Relaxed surfaces of GeSi3 (R-3m)

Miller indices refer to the conventional cell with roughly a = 3.9 Å, c = 38.1 Å. A slab's termination, or an adsorbate's site, needn't be the most stable one. Unless it was free, the lattice is the bulk crystal's, which may come from another functional.

A (0001) slab (2 Ge and 6 Si atoms), relaxed in r2SCAN:
8
Lattice="3.8862 0 0 -1.9431 3.3655 0 0 0 24.1319" pbc="T T F"
Ge 0 0 7.045
Si 0 2.244 7.747
Si 0 2.244 10.126
Si 1.943 1.122 10.883
Si 1.943 1.122 13.249
Si 0 0 14.006
Si 0 0 16.385
Ge 0 2.244 17.087

A (01-15) slab (16 Ge and 48 Si atoms), relaxed in r2SCAN:
64
Lattice="7.7723 0 0 1.9431 13.8709 0 0 0 25.5904" pbc="T T F"
Si 3.871 2.351 7.088
Si 9.005 11.625 7.089
Ge 2.469 7.363 7.444
Si 6.752 11.788 7.484
Si 7.768 2.277 7.772
Si 3.921 0.04 7.985
Ge 4.835 7.441 8.08
Si 9.69 13.73 8.08
Si 5.704 3.23 8.357
Si 2.044 3.275 8.385
Ge 1.933 9.673 8.498
Ge 5.83 9.74 8.502
Si 5.8 5.486 9.195
Si 2.02 5.584 9.166
Si 3.925 13.683 9.327
Si 7.755 13.717 9.432
Si 7.765 9.77 9.929
Si 3.877 9.978 9.9
Si 1.927 1.934 10.345
Si 5.812 1.976 10.396
Ge 7.79 5.837 10.532
Ge 3.898 5.815 10.686
Si 7.783 11.925 10.93
Si 3.909 12.041 10.987
Ge 7.741 8.054 11.599
Ge 3.899 8.151 11.554
Si 3.865 2.244 11.671
Si 7.767 2.214 11.659
Si 5.871 12.24 12.277
Si 1.93 12.271 12.251
Si 7.778 4.39 12.512
Si 3.925 4.376 12.624
Si 1.931 8.433 12.906
Si 5.83 8.355 13.015
Si 3.907 0.519 13.274
Si 7.723 0.524 13.277
Ge 1.94 4.719 13.894
Si 5.886 10.521 13.886
Si 1.961 10.571 13.855
Ge 5.88 4.637 14.006
Si 1.923 0.768 14.516
Si 5.812 0.827 14.643
Ge 1.971 7.009 14.843
Ge 5.805 6.896 14.999
Si 3.923 10.777 15.131
Si 7.824 10.866 15.199
Si 1.946 2.908 15.481
Si 5.837 2.919 15.737
Si 3.911 12.91 16.093
Si 7.765 12.985 16.23
Si 7.816 7.278 16.307
Si 3.82 7.163 16.388
Ge 7.876 2.952 17.04
Ge 3.791 3.162 17.017
Si 3.975 9.479 17.147
Si 7.713 9.542 17.173
Ge 0.967 5.294 17.447
Si 5.809 12.764 17.544
Si 2.002 12.944 17.469
Si 1.979 10.54 17.772
Si 2.967 1.025 17.976
Ge 3.331 5.438 18.16
Si 5.812 10.41 18.399
Si 0.74 1.118 18.61

A (10-11) slab (8 Ge and 24 Si atoms), relaxed in r2SCAN:
32
Lattice="3.8862 0 0 -1.9431 12.7357 0 0 0 27.1019" pbc="T T F"
Si 1.945 6.221 7.318
Si 0.002 7.513 7.692
Ge 0 1.086 8.166
Si -0.001 9.77 8.213
Ge 1.942 11.18 8.595
Si 1.943 2.132 9.224
Si 1.944 4.626 9.18
Si 0.001 7.765 10.143
Si 0.001 5.354 10.345
Si 1.943 10.896 11.01
Si 1.944 8.567 11.215
Ge 1.943 1.568 11.636
Ge 0 11.87 11.999
Si 0 4.757 12.62
Si 0 2.41 12.757
Si 1.943 7.982 13.474
Si 1.943 5.643 13.628
Si 0 11.215 14.345
Si 0 8.868 14.482
Ge 0 1.755 15.103
Ge 1.943 12.057 15.466
Si 1.943 5.058 15.887
Si 1.943 2.729 16.092
Si -0.001 8.271 16.757
Si -0.001 5.86 16.958
Si 1.942 8.999 17.922
Si 1.943 11.493 17.877
Ge 1.944 2.446 18.507
Si 0.001 3.855 18.889
Ge 0 12.539 18.936
Si -0.002 6.112 19.41
Si 1.941 7.404 19.784
